Relaxed structures from a DFT study of atomic Cl adsorbed on Si(100)-(2×1), with one H on each dimer atom

They can include metastable forms and reference structures, such as a clean host or a free molecule. Learned potentials proposed many of the starting structures, and made any amorphous part.

A slab (ClH24Si56, net moment 1 μB), relaxed in r2SCAN+rVV10 with the first 32 atoms held:
81
Lattice="10.8715 0 0 0 10.8715 0 0 0 27" pbc="T T F"
H 0.806 0.806 5.006
H 6.239 0.804 5
H 1.912 1.912 5.006
H 7.35 1.914 5
H 3.524 3.524 5.006
H 8.957 3.522 5
H 4.63 4.63 5.006
H 10.068 4.632 5
H 0.804 6.239 5
H 6.242 6.242 5.006
H 7.348 7.348 5.006
H 1.914 7.35 5
H 3.522 8.957 5
H 8.959 8.959 5.006
H 4.632 10.068 5
H 10.066 10.066 5.006
Si 0 0 5.928
Si 5.436 0 5.928
Si 2.718 2.718 5.928
Si 8.154 2.718 5.928
Si 0 5.436 5.928
Si 5.436 5.436 5.928
Si 2.718 8.154 5.928
Si 8.154 8.154 5.928
Si 4.077 1.359 7.287
Si 9.513 1.359 7.287
Si 1.359 4.077 7.287
Si 6.795 4.077 7.287
Si 4.077 6.795 7.287
Si 9.513 6.795 7.287
Si 1.359 9.513 7.287
Si 6.795 9.513 7.287
Si 8.132 0.022 8.644
Si 5.461 2.693 8.646
Si 10.865 2.734 8.643
Si 8.16 5.418 8.641
Si 2.693 5.461 8.646
Si 0.025 8.129 8.644
Si 5.42 8.161 8.643
Si 2.736 10.866 8.641
Si 4.077 4.077 9.919
Si 9.514 9.512 9.918
Si 1.384 1.38 9.954
Si 9.51 4.076 10.042
Si 6.774 6.77 9.954
Si 4.078 9.516 10.042
Si 6.798 1.356 10.086
Si 1.358 6.796 10.089
Si 0.006 0.004 11.233
Si 8.15 8.148 11.234
Si 2.75 2.755 11.29
Si 5.4 5.404 11.29
Si 8.181 2.724 11.458
Si 10.838 5.427 11.454
Si 2.727 8.187 11.454
Si 5.43 10.844 11.459
Si 9.594 1.281 12.724
Si 4.016 1.397 12.734
Si 1.385 4.019 12.728
Si 6.758 4.138 12.734
Si 4.136 6.769 12.728
Si 9.431 6.864 12.721
Si 6.873 9.432 12.725
Si 1.29 9.594 12.72
Si 10.377 8.649 13.932
Si 8.674 10.352 13.937
Si 2.21 0.503 13.962
Si 0.504 2.208 13.957
Si 5.581 2.573 14.033
Si 2.811 5.343 13.977
Si 7.652 5.944 13.963
Si 5.946 7.649 13.957
H 6.587 1.567 14.48
H 2.23 5.925 15.221
H 10.753 8.273 15.327
H 8.308 10.717 15.337
H 2.582 0.117 15.354
H 0.122 2.581 15.35
H 8.037 5.572 15.355
H 5.573 8.032 15.35
Cl 4.832 3.322 15.828

A slab (ClH24Si56, net moment 1 μB), relaxed in r2SCAN+rVV10 with the first 32 atoms held:
81
Lattice="10.8715 0 0 0 10.8715 0 0 0 27" pbc="T T F"
H 0.806 0.806 5.006
H 6.239 0.804 5
H 1.912 1.912 5.006
H 7.35 1.914 5
H 3.524 3.524 5.006
H 8.957 3.522 5
H 4.63 4.63 5.006
H 10.068 4.632 5
H 0.804 6.239 5
H 6.242 6.242 5.006
H 7.348 7.348 5.006
H 1.914 7.35 5
H 3.522 8.957 5
H 8.959 8.959 5.006
H 4.632 10.068 5
H 10.066 10.066 5.006
Si 0 0 5.928
Si 5.436 0 5.928
Si 2.718 2.718 5.928
Si 8.154 2.718 5.928
Si 0 5.436 5.928
Si 5.436 5.436 5.928
Si 2.718 8.154 5.928
Si 8.154 8.154 5.928
Si 4.077 1.359 7.287
Si 9.513 1.359 7.287
Si 1.359 4.077 7.287
Si 6.795 4.077 7.287
Si 4.077 6.795 7.287
Si 9.513 6.795 7.287
Si 1.359 9.513 7.287
Si 6.795 9.513 7.287
Si 8.129 0.025 8.644
Si 5.461 2.693 8.644
Si 10.869 2.735 8.644
Si 8.165 5.419 8.642
Si 2.691 5.463 8.646
Si 0.021 8.134 8.643
Si 5.419 8.157 8.644
Si 2.736 10.861 8.643
Si 4.076 4.078 9.914
Si 9.511 9.515 9.919
Si 1.383 1.377 9.956
Si 9.523 4.085 10.045
Si 6.777 6.771 9.956
Si 4.069 9.502 10.045
Si 6.794 1.36 10.086
Si 1.354 6.8 10.087
Si 0.001 0.006 11.237
Si 8.148 8.153 11.237
Si 2.757 2.751 11.286
Si 5.403 5.397 11.286
Si 8.185 2.736 11.445
Si 5.418 10.84 11.445
Si 10.842 5.446 11.468
Si 2.708 8.183 11.468
Si 9.586 1.3 12.711
Si 4.021 1.388 12.727
Si 1.389 4.02 12.721
Si 6.766 4.133 12.727
Si 4.134 6.765 12.721
Si 9.43 6.885 12.738
Si 6.854 9.439 12.711
Si 1.269 9.596 12.738
Si 10.327 8.699 13.948
Si 8.631 10.395 13.916
Si 2.206 0.508 13.956
Si 0.499 2.215 13.95
Si 5.503 2.651 13.998
Si 2.84 5.314 14.028
Si 7.646 5.948 13.956
Si 5.94 7.655 13.95
H 6.377 1.777 14.841
H 3.745 4.41 14.804
H 0.116 2.594 15.342
H 5.56 8.038 15.342
H 8.26 10.765 15.313
H 2.577 0.133 15.352
H 8.021 5.577 15.352
Cl 1.764 6.39 15.445
H 10.632 8.394 15.371
